Relaxed structures from a DFT study of atomic Cl adsorbed on bare tetragonal SrTiO3(001), TiO2-ended

They can include metastable forms and reference structures, such as a clean host or a free molecule. Learned potentials proposed many of the starting structures, and made any amorphous part.

A slab (ClO64Sr16Ti24, net moment 1 μB), relaxed in r2SCAN+rVV10 with the first 40 atoms held:
105
Lattice="11.0046 0 0 0 11.0046 0 0 0 25" pbc="T T F"
O 1.368 1.44 5.019
O 4.113 1.425 5.011
O 6.871 1.44 5.019
O 9.615 1.425 5.011
O 1.376 4.192 5.007
O 4.133 4.176 5
O 6.878 4.192 5.007
O 9.636 4.176 5
O 1.368 6.943 5.019
O 4.113 6.928 5.011
O 6.871 6.943 5.019
O 9.615 6.928 5.011
O 1.376 9.694 5.007
O 4.133 9.679 5
O 6.878 9.694 5.007
O 9.636 9.679 5
Ti 2.747 2.672 5.094
Ti 8.249 2.672 5.094
Ti 5.495 5.42 5.092
Ti 10.997 5.42 5.092
Ti 2.747 8.175 5.094
Ti 8.249 8.175 5.094
Ti 5.495 10.922 5.092
Ti 10.997 10.922 5.092
Sr -0.001 2.709 6.84
Sr 5.502 2.709 6.84
Sr 2.739 5.46 6.839
Sr 8.241 5.46 6.839
Sr -0.001 8.211 6.84
Sr 5.502 8.211 6.84
Sr 2.739 10.963 6.839
Sr 8.241 10.963 6.839
O 5.492 0.015 6.94
O 10.994 0.015 6.94
O 2.755 2.787 6.94
O 8.258 2.787 6.94
O 5.492 5.518 6.94
O 10.994 5.518 6.94
O 2.755 8.29 6.94
O 8.258 8.29 6.94
O 1.499 1.298 8.882
O 6.988 1.297 8.888
O 4.246 1.525 8.889
O 9.732 1.528 8.893
Ti 2.75 2.673 8.892
Ti 8.241 2.676 8.89
O 1.258 4.044 8.904
O 6.762 4.05 8.895
O 4.013 4.279 8.905
O 9.511 4.277 8.909
Ti 5.476 5.446 8.886
Ti 10.982 5.422 8.894
O 1.494 6.784 8.88
O 6.99 6.796 8.878
O 4.247 7.022 8.884
O 9.742 7.021 8.901
Ti 2.723 8.186 8.891
Ti 8.263 8.189 8.889
O 1.276 9.526 8.902
O 6.755 9.546 8.9
O 4.013 9.776 8.919
O 9.496 9.757 8.911
Ti 5.479 10.926 8.893
Ti 10.978 10.941 8.982
O 0.009 0.016 10.819
O 2.781 2.775 10.848
O 5.516 0.025 10.859
Sr 5.479 2.735 10.911
Sr 10.982 2.679 10.942
O 8.236 2.774 10.854
O 0.01 5.526 10.858
Sr 2.722 5.479 10.916
O 5.518 5.527 10.861
Sr 8.223 5.484 10.91
O 2.779 8.217 10.853
Sr 5.476 8.233 10.909
O 8.23 8.234 10.859
Sr 10.977 8.283 10.949
Sr 2.669 10.976 10.936
Sr 8.274 10.983 10.949
O 1.414 1.398 12.719
O 9.643 1.37 12.731
Ti 2.677 2.721 12.693
Ti 8.19 2.739 12.696
Ti 5.436 5.495 12.705
Ti 10.946 5.491 12.693
Ti 8.189 8.242 12.7
Ti 2.673 8.254 12.697
O 1.422 9.61 12.716
O 9.658 9.625 12.727
Ti 5.437 10.995 12.691
O 4.158 1.372 12.796
O 6.906 1.391 12.798
O 1.422 4.136 12.784
O 4.183 4.128 12.79
O 6.928 4.137 12.801
O 9.676 4.124 12.783
O 1.414 6.876 12.802
O 4.171 6.867 12.812
O 6.915 6.885 12.818
O 9.66 6.873 12.795
O 4.171 9.625 12.777
O 6.915 9.634 12.792
Ti 10.899 10.995 13.01
Cl 0.045 0.009 15.254
